Relaxed structures from a DFT study of one He atom in organosilicate glass (SiCOH) with one methyl group to three Si (modelled as Si30C10O55H30)

They can include metastable forms, forms that only their symmetry keeps from distorting, and reference structures, such as a clean host or a free molecule. Many lattices were held, and may come from another functional. Learned potentials proposed many of the starting structures, and made any amorphous part.

A cell of the film with one added He (10 C, 30 H, 1 He, 55 O and 30 Si atoms), relaxed in r2SCAN+rVV10:
126
Lattice="12.0068 0.1741 -0.2064 0.1736 11.9403 -0.0098 -0.2065 -0.0116 12.2432" pbc="T T T"
H 2.747 0.519 0.029
O 8.985 1.956 -0.009
He 6.726 6.436 0.04
H 2.775 9.434 0.078
C 11.24 0.226 0.152
O 6.79 3.422 0.2
O 8.837 8.675 0.193
O 8.706 11.301 0.264
H 11.901 1.073 0.36
Si 8.381 3.396 0.417
O 6.516 9.934 0.367
Si 3.132 4.963 0.486
Si 9.522 0.583 0.672
H 11.805 11.284 0.66
Si 8.062 9.939 0.841
Si 5.05 9.546 0.936
O 3.528 6.281 1.323
O 2.489 3.89 1.516
O 5.259 8.167 1.771
O 8.704 3.705 1.957
O 4.609 10.67 2.038
O 9.418 0.749 2.293
H 1.654 0.935 2.299
O 4.382 2.259 2.304
Si 4.499 6.919 2.433
O 8.22 9.85 2.453
O 6.812 1.223 2.75
Si 2.956 2.951 2.749
O 5.621 5.85 2.905
H 11.617 9.005 2.963
C 1.674 1.682 3.099
H 0.674 2.117 3.182
Si 8.299 1.026 3.419
Si 5.382 1.611 3.401
H 11.297 4.134 3.37
Si 8.873 3.852 3.56
H 10.479 5.675 3.623
H 0.527 10.301 3.555
Si 4.796 10.729 3.646
O 3.625 7.401 3.703
C 11.777 9.776 3.724
H 10.843 10.332 3.849
C 10.492 4.622 3.93
H 1.898 1.165 4.038
Si 7.812 10.186 3.981
O 4.631 0.339 4.065
O 3.291 3.835 4.1
O 7.652 4.716 4.15
O 6.202 10.072 4.119
O 8.712 2.359 4.219
Si 6.396 5.678 4.32
O 3.582 9.965 4.382
O 8.362 11.667 4.373
O 5.568 2.645 4.632
O 6.949 7.094 4.824
H 11.077 2.111 4.89
Si 3.356 8.44 4.91
H 11.797 0.501 5.047
H 10.743 4.59 4.993
O 8.476 9.169 5.043
Si 4.491 3.721 5.204
O 5.313 5.101 5.392
O 1.841 8.289 5.404
Si 0.329 8.865 5.516
C 11.218 1.269 5.568
O 11.422 7.761 5.735
H 10.236 0.85 5.8
Si 7.819 7.94 5.878
O 4.362 8.146 6.122
O 9.013 7.089 6.549
O 3.919 3.273 6.639
O 0.285 10.003 6.69
O 1.555 2.192 6.925
Si 10.587 7.059 6.917
O 6.825 8.45 7.035
O 3.696 0.649 7.08
O 11.028 5.506 7.109
Si 0.086 1.593 7.296
Si 3.091 2.128 7.413
Si 5.25 8.646 7.383
O 5.055 10.253 7.606
O 11.308 2.95 7.9
O 2.502 10.525 8.03
Si 0.889 10.632 8.05
Si 3.929 11.3 8.061
O 0.276 0.25 8.236
O 10.844 7.879 8.291
Si 11.185 4.485 8.37
H 4.783 6.591 8.571
H 8.262 9.295 8.717
C 4.734 7.651 8.836
O 3.191 2.35 9.015
H 5.278 4.325 9.013
H 3.694 7.88 9.092
O 9.881 4.673 9.328
O 0.355 9.761 9.307
H 6.888 3.693 9.375
O 0.492 4.762 9.434
Si 11.664 8.545 9.525
O 4.227 11.865 9.557
H 5.355 7.81 9.721
C 6.058 4.284 9.78
C 8.03 9.484 9.766
H 6.954 9.348 9.903
H 6.428 5.298 9.957
H 8.249 10.534 9.984
O 0.769 7.297 10.236
Si 3.619 1.352 10.253
O 8.873 6.832 10.543
Si 9.68 5.446 10.749
Si 0.58 5.753 10.725
O 10.612 8.834 10.712
H 1.397 0.561 10.914
Si 9.034 8.423 10.873
O 4.891 1.997 11.012
H 3.647 10.167 11.123
Si 5.421 3.507 11.321
O 11.175 5.779 11.32
H 11.244 11.952 11.31
C 2.216 1.094 11.405
H 3.652 8.412 11.368
O 1.807 5.348 11.65
H 1.827 2.05 11.772
O 8.874 4.517 11.759
C 3.568 9.377 11.874
O 4.196 4.369 11.951

A cell of the film with one added He (10 C, 30 H, 1 He, 55 O and 30 Si atoms), relaxed in r2SCAN+rVV10:
126
Lattice="12.0068 0.1741 -0.2064 0.1736 11.9403 -0.0098 -0.2065 -0.0116 12.2432" pbc="T T T"
H 2.754 0.504 0.039
O 8.938 1.975 -0.04
He 6.642 6.503 -0.035
C 11.176 0.223 0.09
H 2.727 9.45 0.088
O 6.749 3.443 0.202
O 8.821 8.693 0.158
O 8.634 11.321 0.228
H 11.853 1.047 0.336
O 6.476 9.902 0.331
Si 8.342 3.414 0.401
Si 3.097 4.951 0.487
Si 9.466 0.592 0.63
H 11.724 11.251 0.557
Si 8.022 9.942 0.804
Si 5.013 9.539 0.923
O 3.517 6.271 1.309
O 2.459 3.891 1.533
O 5.221 8.172 1.78
O 8.692 3.712 1.938
O 4.605 10.683 2.018
O 9.382 0.747 2.252
H 1.619 0.946 2.3
O 4.356 2.264 2.318
Si 4.476 6.908 2.429
O 8.187 9.856 2.415
O 6.786 1.231 2.756
Si 2.929 2.952 2.763
O 5.606 5.846 2.894
H 11.597 8.992 2.953
C 1.65 1.68 3.112
H 0.651 2.115 3.215
Si 8.282 1.023 3.397
Si 5.355 1.608 3.412
H 11.277 4.158 3.351
Si 8.857 3.849 3.543
H 0.523 10.281 3.533
H 10.446 5.688 3.621
Si 4.784 10.721 3.629
O 3.6 7.37 3.706
C 11.768 9.765 3.709
H 10.84 10.33 3.837
C 10.469 4.633 3.918
H 1.883 1.148 4.04
Si 7.799 10.181 3.95
O 4.61 0.327 4.063
O 3.264 3.834 4.115
O 7.625 4.694 4.138
O 6.19 10.067 4.105
O 8.712 2.352 4.196
Si 6.379 5.669 4.31
O 3.57 9.944 4.349
O 8.355 11.658 4.346
O 5.536 2.635 4.65
O 6.939 7.081 4.814
H 11.056 2.118 4.889
Si 3.342 8.428 4.899
H 11.783 0.51 5.035
H 10.722 4.592 4.98
O 8.473 9.154 4.996
Si 4.466 3.723 5.216
O 5.293 5.103 5.384
O 1.831 8.289 5.406
Si 0.317 8.858 5.505
C 11.201 1.273 5.561
O 11.413 7.751 5.72
H 10.221 0.848 5.792
Si 7.813 7.94 5.852
O 4.355 8.148 6.11
O 9.003 7.093 6.536
O 3.893 3.295 6.658
O 0.259 10 6.676
O 1.532 2.201 6.927
Si 10.577 7.055 6.904
O 6.824 8.477 7
O 3.679 0.668 7.069
O 11.011 5.5 7.104
Si 0.065 1.593 7.293
Si 3.067 2.139 7.418
Si 5.251 8.664 7.36
O 5.043 10.272 7.57
O 11.28 2.943 7.9
O 2.489 10.53 7.991
Si 0.875 10.629 8.031
Si 3.913 11.309 8.036
O 0.258 0.245 8.225
O 10.839 7.877 8.275
Si 11.159 4.48 8.367
H 4.835 6.618 8.588
H 8.252 9.303 8.679
C 4.756 7.683 8.828
O 3.162 2.343 9.024
H 5.229 4.32 9.007
H 3.707 7.889 9.072
O 9.849 4.673 9.317
O 0.36 9.751 9.29
H 6.84 3.686 9.36
O 0.462 4.754 9.438
Si 11.658 8.541 9.511
O 4.207 11.855 9.539
H 5.365 7.879 9.714
C 8.038 9.515 9.727
C 6.014 4.278 9.77
H 6.387 5.292 9.943
H 6.96 9.422 9.877
H 8.299 10.56 9.928
O 0.754 7.288 10.232
Si 3.603 1.336 10.251
O 8.846 6.85 10.506
Si 9.641 5.459 10.73
Si 0.546 5.749 10.726
O 10.604 8.837 10.693
Si 9.021 8.44 10.839
H 1.394 0.518 10.932
O 4.88 1.981 11.005
H 3.601 10.138 11.109
H 11.179 11.997 11.239
Si 5.385 3.5 11.313
O 11.133 5.788 11.309
C 2.209 1.066 11.412
H 3.578 8.388 11.391
O 8.82 4.543 11.74
O 1.758 5.34 11.668
H 1.81 2.021 11.773
O 4.141 4.34 11.934
C 3.516 9.365 11.878

A cell of the film with one added He (10 C, 30 H, 1 He, 55 O and 30 Si atoms), relaxed in r2SCAN+rVV10:
126
Lattice="12.0068 0.1741 -0.2064 0.1736 11.9403 -0.0098 -0.2065 -0.0116 12.2432" pbc="T T T"
H 2.73 0.524 0.029
O 8.966 1.955 -0.018
He 6.649 6.508 -0.034
C 11.212 0.21 0.149
H 2.759 9.425 0.08
O 6.773 3.424 0.173
O 8.839 8.677 0.194
O 6.503 9.905 0.348
O 8.673 11.304 0.259
H 11.884 1.04 0.383
Si 8.361 3.395 0.403
Si 3.125 4.974 0.463
H 11.758 11.249 0.637
Si 9.496 0.58 0.666
Si 8.045 9.933 0.834
Si 5.036 9.544 0.93
O 3.527 6.297 1.291
O 2.486 3.91 1.505
O 5.236 8.185 1.801
O 8.671 3.706 1.946
O 4.615 10.694 2.014
O 9.394 0.751 2.285
H 1.619 0.967 2.268
O 4.366 2.27 2.299
Si 4.477 6.919 2.428
O 8.194 9.851 2.447
Si 2.94 2.966 2.738
O 6.787 1.22 2.752
O 5.597 5.847 2.896
H 11.57 9.003 2.951
C 1.651 1.703 3.079
H 0.655 2.143 3.177
H 11.27 4.146 3.335
Si 8.277 1.028 3.414
Si 5.356 1.611 3.399
Si 8.85 3.855 3.548
H 0.498 10.292 3.529
H 10.45 5.682 3.61
Si 4.776 10.734 3.626
O 3.586 7.376 3.697
C 11.744 9.776 3.707
H 10.817 10.342 3.836
C 10.471 4.627 3.908
H 1.879 1.171 4.008
Si 7.79 10.191 3.976
O 4.595 0.341 4.056
O 3.272 3.841 4.096
O 7.634 4.722 4.143
O 6.18 10.085 4.117
O 8.689 2.364 4.21
Si 6.374 5.681 4.311
O 3.558 9.952 4.335
O 8.348 11.668 4.368
O 5.545 2.645 4.63
O 6.923 7.1 4.81
H 11.056 2.114 4.871
Si 3.327 8.437 4.888
H 11.785 0.508 5.027
H 10.731 4.587 4.968
O 8.452 9.171 5.037
Si 4.47 3.725 5.201
O 5.295 5.104 5.386
O 1.813 8.298 5.387
C 11.201 1.272 5.548
Si 0.299 8.868 5.499
O 11.394 7.763 5.719
H 10.22 0.847 5.778
Si 7.793 7.941 5.868
O 4.336 8.158 6.101
O 8.986 7.088 6.538
O 3.896 3.28 6.637
O 0.254 10.007 6.672
O 1.535 2.193 6.907
Si 10.561 7.061 6.903
O 6.798 8.448 7.025
O 3.679 0.654 7.071
O 11.004 5.508 7.095
Si 0.065 1.596 7.277
Si 3.068 2.131 7.403
Si 5.222 8.648 7.368
O 5.031 10.255 7.598
O 11.288 2.953 7.883
O 2.477 10.527 8.003
Si 0.864 10.635 8.03
Si 3.903 11.302 8.048
O 0.254 0.254 8.217
O 10.818 7.882 8.276
Si 11.166 4.488 8.355
H 4.756 6.589 8.549
H 8.216 9.264 8.717
C 4.702 7.649 8.816
O 3.157 2.347 9.007
H 5.266 4.297 8.975
H 3.66 7.873 9.072
O 9.865 4.674 9.318
O 0.333 9.764 9.288
H 6.877 3.676 9.352
O 0.476 4.765 9.415
Si 11.643 8.548 9.507
O 4.19 11.861 9.548
C 6.042 4.267 9.747
H 5.322 7.808 9.703
C 8.005 9.475 9.766
H 6.407 5.286 9.914
H 6.931 9.353 9.926
H 8.24 10.527 9.96
Si 3.589 1.35 10.244
O 0.75 7.299 10.215
O 8.859 6.83 10.542
Si 9.668 5.445 10.741
Si 0.567 5.756 10.706
O 10.597 8.836 10.698
H 1.372 0.557 10.921
Si 9.02 8.422 10.87
O 4.866 1.994 10.997
H 3.63 10.137 11.112
Si 5.403 3.505 11.294
O 11.165 5.778 11.307
H 11.221 11.961 11.302
C 2.193 1.095 11.405
H 3.63 8.385 11.383
O 1.796 5.356 11.63
H 1.804 2.052 11.769
O 8.866 4.515 11.753
O 4.183 4.375 11.923
C 3.551 9.358 11.875

A cell of the film with one added He (10 C, 30 H, 1 He, 55 O and 30 Si atoms), relaxed in r2SCAN+rVV10:
126
Lattice="11.9281 0.253 0.5191 0.2599 12.0237 -0.0703 0.5195 -0.0606 11.5323" pbc="T T T"
Si 4.697 11.115 0.396
O 6.217 11.676 0.378
C 0.607 9.73 0.467
O 1.024 1.052 0.627
H 11.84 10.74 0.606
H 12.088 8.996 0.825
O 3.468 0.204 1.084
Si 9.078 5.811 1.244
O 5.124 7.219 1.199
O 8.58 7.349 1.151
O 4.298 3.017 1.342
O 4.612 9.779 1.287
O 12.014 3.74 1.398
H 6.906 4.718 1.5
Si 12.001 5.349 1.624
Si 8.18 8.829 1.625
Si 2.07 0.616 1.776
O 10.506 5.801 2.037
H 8.217 3.692 2.095
C 7.848 4.722 2.056
Si 5.233 8.54 2.119
H 10.027 0.54 2.33
O 1.087 5.504 2.272
Si 0.976 9.968 2.255
O 6.791 8.799 2.467
O 9.333 9.488 2.519
O 1.716 11.406 2.536
O 2.386 1.858 2.761
Si 3.663 2.873 2.828
O 1.944 8.785 2.773
H 8.394 0.47 2.977
H 7.637 5.051 3.078
C 9.443 0.257 3.207
H 6.141 11.473 3.228
O 3.158 4.303 3.356
O 4.424 8.299 3.482
Si 9.972 10.526 3.595
Si 1.876 5.256 3.675
O 11.563 10.201 3.69
H 4.455 11.267 3.738
O 4.795 2.302 3.806
H 9.747 0.897 4.043
Si 2.867 8.215 3.98
C 5.462 11.523 4.087
O 2.461 6.665 4.216
H 0.427 3.511 4.606
H 7.602 1.731 4.688
H 5.776 10.755 4.804
Si 5.237 1.18 4.912
C 0.793 4.487 4.945
O 9.319 10.227 5.043
H 5.409 6.442 5.081
H 4.478 4.96 5.322
H 2.758 10.265 5.309
H 6.242 4.902 5.351
C 6.905 1.666 5.529
C 2.732 9.191 5.526
H 0.388 0.499 5.635
C 5.371 5.501 5.639
H 11.857 5.372 5.689
H 1.347 4.33 5.878
H 6.891 2.647 6.012
O 4.114 1.222 6.12
H 11.636 8.606 6.075
H 1.823 8.979 6.094
H 7.314 0.948 6.248
H 3.587 8.964 6.169
H 10.254 7.619 6.565
Si 9.69 9.984 6.6
C 0.456 0.584 6.726
C 10.807 8.538 6.787
H 0.88 1.561 6.966
H 1.413 11.84 7.009
O 10.294 11.338 7.249
O 8.259 9.706 7.317
Si 5.397 5.788 7.439
Si 3.961 1.306 7.711
O 9.781 1.926 7.737
H 11.218 8.442 7.796
O 6.848 6.414 7.867
O 4.221 6.819 7.914
Si 10.731 0.604 7.99
O 2.832 2.406 8.094
O 5.861 10.435 8.055
O 5.201 4.39 8.277
O 3.737 11.907 8.261
O 5.376 1.757 8.382
O 7.572 3.268 8.375
Si 7.313 9.943 8.573
O 3.527 9.282 8.652
Si 9.11 2.975 8.767
O 9.948 4.359 8.771
Si 6.049 3.145 8.883
Si 4.456 10.59 8.853
O 1.98 4.672 9.058
Si 3.526 7.716 9.066
O 9.037 6.773 9.305
Si 7.443 6.994 9.254
O 1.983 7.27 9.276
Si 2.307 3.138 9.425
O 7.1 8.561 9.384
O 11.614 6.271 9.529
O 10.781 0.405 9.627
O 7.939 11.016 9.617
Si 10.129 5.656 9.724
Si 1.164 5.934 9.666
O 0.958 2.425 9.976
He 10.84 9.536 10.099
O 9.116 2.335 10.257
O 4.745 10.741 10.426
O 5.983 3.179 10.507
O 6.695 6.262 10.498
O 4.352 7.552 10.453
O 3.373 2.999 10.638
Si 10.002 1.123 10.859
Si 8.112 11.093 11.228
O 9.909 5.221 11.262
O 1.05 5.782 11.27
Si 5.303 6.549 11.292
Si 4.687 3.564 11.401
H 2.039 9.72 11.394
O 4.521 5.163 11.498
O 9.302 12.116 11.57
O 8.478 9.637 11.809
O 11.011 1.701 11.977
Si 12.489 2.341 12.035

A cell of the film with one added He (10 C, 30 H, 1 He, 55 O and 30 Si atoms), relaxed in r2SCAN+rVV10:
126
Lattice="11.9281 0.253 0.5191 0.2599 12.0237 -0.0703 0.5195 -0.0606 11.5323" pbc="T T T"
O 10.493 1.77 0.446
Si 4.699 11.116 0.394
O 6.224 11.662 0.391
C 0.611 9.728 0.459
O 1.027 1.057 0.622
H 11.842 10.737 0.599
H 12.092 8.994 0.817
O 3.472 0.211 1.075
Si 9.072 5.809 1.239
O 5.135 7.225 1.188
O 8.565 7.344 1.154
O 4.296 3.02 1.342
O 4.594 9.78 1.284
O 12.021 3.748 1.396
H 6.906 4.705 1.49
Si 11.999 5.357 1.621
Si 8.185 8.831 1.619
Si 2.073 0.618 1.769
C 7.848 4.711 2.046
O 10.501 5.801 2.03
H 8.221 3.681 2.082
Si 5.233 8.546 2.109
Si 0.983 9.966 2.246
H 10.014 0.528 2.334
O 1.08 5.514 2.273
O 6.789 8.825 2.446
O 9.34 9.47 2.526
O 1.721 11.405 2.525
O 2.387 1.857 2.761
Si 3.66 2.876 2.827
O 1.955 8.785 2.764
H 8.384 0.445 2.991
H 7.635 5.036 3.07
C 9.436 0.24 3.215
H 6.142 11.477 3.228
O 3.15 4.305 3.35
O 4.433 8.293 3.476
Si 9.98 10.51 3.6
Si 1.873 5.262 3.674
O 11.573 10.195 3.685
H 4.456 11.277 3.736
O 4.793 2.31 3.806
H 9.74 0.883 4.049
Si 2.875 8.217 3.974
C 5.463 11.53 4.085
O 2.462 6.669 4.215
H 0.427 3.517 4.608
H 7.601 1.743 4.682
H 5.772 10.763 4.804
Si 5.239 1.188 4.912
C 0.794 4.492 4.947
H 5.313 6.391 5.061
O 9.337 10.201 5.05
H 6.24 4.91 5.349
He 6.952 8.242 5.288
H 2.77 10.273 5.294
H 4.475 4.867 5.365
C 6.907 1.677 5.525
C 2.748 9.2 5.516
H 0.394 0.512 5.638
C 5.344 5.467 5.644
H 11.857 5.375 5.696
H 1.351 4.335 5.877
H 6.89 2.658 6.007
O 4.117 1.229 6.12
H 11.677 8.635 6.143
H 1.844 8.989 6.094
H 7.32 0.961 6.245
H 3.608 8.977 6.153
H 10.304 7.633 6.629
Si 9.702 9.991 6.613
C 0.46 0.594 6.729
C 10.837 8.566 6.842
H 0.889 1.568 6.972
H 1.412 11.846 7.012
O 10.288 11.363 7.239
O 8.271 9.712 7.328
Si 5.39 5.789 7.439
Si 3.963 1.314 7.712
O 9.784 1.943 7.735
O 6.842 6.424 7.854
O 4.216 6.824 7.91
H 11.232 8.499 7.86
Si 10.732 0.619 7.989
O 5.865 10.444 8.046
O 2.835 2.415 8.092
O 5.2 4.399 8.292
O 3.74 11.915 8.261
O 5.378 1.765 8.382
O 7.572 3.279 8.377
O 3.532 9.288 8.649
Si 7.313 9.95 8.574
Si 9.112 2.99 8.765
O 9.948 4.375 8.762
Si 4.461 10.597 8.848
Si 6.051 3.151 8.888
O 1.977 4.681 9.057
Si 3.525 7.723 9.063
Si 7.438 7 9.243
O 9.033 6.785 9.296
O 1.982 7.279 9.274
Si 2.307 3.146 9.423
O 7.091 8.567 9.382
O 11.611 6.285 9.528
O 10.778 0.415 9.626
O 7.935 11.023 9.62
Si 10.126 5.67 9.717
Si 1.161 5.944 9.664
O 0.96 2.431 9.973
O 9.123 2.352 10.255
O 4.35 7.555 10.449
O 4.757 10.747 10.42
O 5.986 3.18 10.512
O 6.692 6.261 10.483
O 3.374 3.007 10.636
Si 10.002 1.136 10.858
Si 8.119 11.096 11.229
O 9.903 5.23 11.253
O 1.045 5.793 11.269
Si 5.305 6.552 11.285
Si 4.687 3.568 11.401
H 2.042 9.719 11.385
O 4.523 5.167 11.499
O 9.299 12.133 11.568
O 8.513 9.643 11.8
Si 12.492 2.348 12.033

A cell of the film with one added He (10 C, 30 H, 1 He, 55 O and 30 Si atoms), relaxed in r2SCAN+rVV10:
126
Lattice="11.9281 0.253 0.5191 0.2599 12.0237 -0.0703 0.5195 -0.0606 11.5323" pbc="T T T"
Si 4.697 11.119 0.394
O 6.224 11.66 0.385
C 0.61 9.729 0.459
O 1.029 1.059 0.62
H 11.842 10.738 0.597
H 12.091 8.995 0.818
O 3.476 0.218 1.078
Si 9.072 5.808 1.243
O 5.135 7.229 1.191
O 8.559 7.342 1.165
O 4.292 3.028 1.342
O 4.591 9.783 1.284
O 12.018 3.748 1.394
H 6.91 4.693 1.482
Si 11.998 5.357 1.621
Si 8.182 8.832 1.622
Si 2.074 0.622 1.769
C 7.851 4.7 2.042
O 10.5 5.802 2.034
H 8.228 3.672 2.071
Si 5.231 8.551 2.112
Si 0.982 9.969 2.245
H 10.011 0.533 2.33
O 1.082 5.514 2.271
O 6.787 8.832 2.451
O 9.339 9.475 2.523
O 1.723 11.407 2.523
O 2.384 1.861 2.76
Si 3.658 2.88 2.828
O 1.951 8.787 2.765
H 8.381 0.45 2.989
H 7.633 5.016 3.067
C 9.434 0.246 3.211
H 6.14 11.482 3.226
O 3.148 4.307 3.357
O 4.429 8.298 3.478
Si 9.978 10.515 3.597
Si 1.87 5.264 3.674
O 11.572 10.202 3.684
H 4.455 11.276 3.738
O 4.793 2.311 3.804
H 9.738 0.889 4.045
Si 2.872 8.219 3.975
C 5.462 11.532 4.085
O 2.46 6.671 4.216
H 0.421 3.521 4.607
H 7.598 1.75 4.682
He 8.229 7.106 4.845
H 5.777 10.765 4.802
Si 5.237 1.19 4.911
C 0.785 4.498 4.944
O 9.335 10.206 5.047
H 5.382 6.433 5.072
H 4.469 4.943 5.336
H 6.234 4.904 5.349
H 2.765 10.274 5.297
C 6.905 1.679 5.525
C 2.743 9.201 5.519
H 0.384 0.503 5.631
C 5.36 5.497 5.639
H 11.846 5.381 5.685
H 1.336 4.345 5.879
H 6.888 2.657 6.012
O 4.115 1.232 6.119
H 11.672 8.644 6.146
H 1.84 8.989 6.096
H 7.319 0.96 6.241
H 3.604 8.979 6.156
H 10.304 7.636 6.636
Si 9.691 9.994 6.61
C 0.452 0.586 6.722
C 10.832 8.573 6.845
H 0.884 1.56 6.963
H 1.403 11.837 7.005
O 10.27 11.366 7.243
O 8.255 9.708 7.316
Si 5.395 5.797 7.438
Si 3.96 1.318 7.71
O 9.784 1.949 7.736
O 6.848 6.424 7.858
O 4.221 6.83 7.913
H 11.226 8.512 7.864
Si 10.725 0.62 7.987
O 5.86 10.451 8.049
O 2.831 2.418 8.09
O 5.2 4.402 8.282
O 3.734 11.919 8.26
O 5.374 1.768 8.381
O 7.57 3.279 8.378
O 3.528 9.292 8.65
Si 7.308 9.951 8.57
Si 9.11 2.994 8.767
O 9.944 4.381 8.765
Si 4.455 10.602 8.849
Si 6.047 3.155 8.885
O 1.974 4.684 9.055
Si 3.526 7.727 9.065
Si 7.438 7.005 9.247
O 9.034 6.793 9.302
O 1.984 7.281 9.275
Si 2.304 3.149 9.421
O 7.085 8.57 9.38
O 11.611 6.29 9.527
O 10.776 0.416 9.623
O 7.939 11.02 9.615
Si 10.126 5.676 9.72
Si 1.161 5.947 9.664
O 0.957 2.433 9.972
O 9.123 2.354 10.257
O 4.748 10.752 10.421
O 5.981 3.188 10.509
O 6.692 6.266 10.487
O 4.351 7.562 10.452
O 3.37 3.013 10.634
Si 10.002 1.136 10.857
Si 8.12 11.093 11.225
O 9.905 5.236 11.256
O 1.043 5.794 11.268
Si 5.305 6.558 11.287
Si 4.683 3.575 11.4
H 2.042 9.718 11.385
O 4.52 5.174 11.498
O 9.298 12.13 11.565
O 8.511 9.639 11.799
O 11.013 1.707 11.977
Si 12.491 2.348 12.032

A cell of the film with one added He (10 C, 30 H, 1 He, 55 O and 30 Si atoms), relaxed in r2SCAN+rVV10:
126
Lattice="11.9281 0.253 0.5191 0.2599 12.0237 -0.0703 0.5195 -0.0606 11.5323" pbc="T T T"
Si 4.685 11.105 0.394
O 6.215 11.635 0.394
C 0.61 9.71 0.482
O 1.047 1.048 0.585
H 11.846 10.715 0.607
H 12.09 8.974 0.851
O 3.475 0.191 1.115
O 8.561 7.332 1.142
Si 9.078 5.801 1.23
O 5.121 7.193 1.199
O 4.578 9.747 1.249
O 4.273 3.008 1.302
O 12.016 3.731 1.359
H 6.916 4.691 1.494
Si 12.007 5.338 1.597
Si 8.191 8.823 1.602
Si 2.062 0.621 1.765
C 7.864 4.695 2.041
O 10.512 5.792 2.01
H 8.24 3.666 2.065
Si 5.229 8.532 2.094
O 1.092 5.484 2.25
Si 0.973 9.973 2.267
H 9.942 0.5 2.366
O 6.787 8.825 2.416
O 9.349 9.44 2.519
O 1.684 11.428 2.531
O 2.363 1.875 2.741
Si 3.656 2.871 2.797
O 1.96 8.815 2.8
H 8.322 0.383 3.047
H 7.66 5.011 3.069
H 6.152 11.455 3.215
C 9.381 0.198 3.254
O 3.177 4.306 3.334
O 4.442 8.296 3.471
Si 9.964 10.468 3.617
Si 1.887 5.249 3.653
O 11.563 10.194 3.704
H 4.474 11.242 3.744
O 4.791 2.281 3.759
Si 2.89 8.211 3.983
H 9.684 0.843 4.087
C 5.482 11.511 4.08
O 2.466 6.661 4.19
He 10.905 7.385 4.275
H 0.457 3.492 4.589
H 7.583 1.804 4.651
H 5.807 10.756 4.804
Si 5.239 1.179 4.883
C 0.819 4.469 4.929
H 5.446 6.494 5.08
O 9.328 10.094 5.056
H 6.271 4.949 5.34
H 4.506 5.011 5.292
H 2.785 10.233 5.356
C 6.897 1.702 5.497
H 0.374 0.413 5.614
C 5.398 5.546 5.626
C 2.803 9.155 5.553
H 11.879 5.344 5.687
H 1.384 4.311 5.855
H 6.853 2.675 5.993
O 4.109 1.221 6.085
H 3.7 8.944 6.141
H 7.337 0.989 6.204
H 1.937 8.904 6.17
H 11.768 8.812 6.339
Si 9.664 10.011 6.636
C 0.43 0.484 6.706
H 10.48 7.719 6.859
H 0.925 1.424 6.961
C 10.909 8.715 7.009
H 1.32 11.688 6.996
O 10.114 11.47 7.177
O 8.238 9.664 7.336
Si 5.415 5.812 7.43
Si 3.948 1.317 7.675
O 9.835 2.024 7.717
O 6.869 6.426 7.868
O 4.245 6.844 7.915
Si 10.683 0.635 7.954
O 2.815 2.419 8.042
H 11.263 8.77 8.044
O 5.846 10.46 8.045
O 3.718 11.923 8.235
O 5.361 1.772 8.346
O 5.206 4.405 8.25
O 7.569 3.263 8.357
Si 7.284 9.946 8.578
Si 9.118 3.035 8.75
O 9.904 4.447 8.736
O 3.521 9.298 8.659
Si 4.44 10.616 8.843
Si 6.044 3.152 8.854
O 1.947 4.674 9.017
Si 3.532 7.731 9.065
O 9.029 6.852 9.339
Si 7.429 7.02 9.264
O 1.992 7.272 9.258
Si 2.288 3.141 9.379
O 7.034 8.577 9.402
O 11.604 6.317 9.524
O 10.723 0.4 9.587
Si 1.159 5.945 9.645
O 7.923 11.018 9.613
Si 10.116 5.714 9.718
O 0.95 2.413 9.936
O 9.153 2.394 10.239
O 4.726 10.789 10.414
O 5.972 3.182 10.478
O 6.683 6.259 10.49
O 4.343 7.562 10.46
O 3.361 3.005 10.586
Si 9.989 1.143 10.833
O 9.906 5.231 11.241
O 1.057 5.779 11.248
Si 8.113 11.095 11.222
Si 5.292 6.544 11.285
Si 4.669 3.563 11.364
H 2.045 9.689 11.412
Si 0.568 2.074 11.481
O 4.501 5.16 11.472
O 9.004 0.142 11.62
O 8.544 9.649 11.789
O 11.025 1.672 11.953
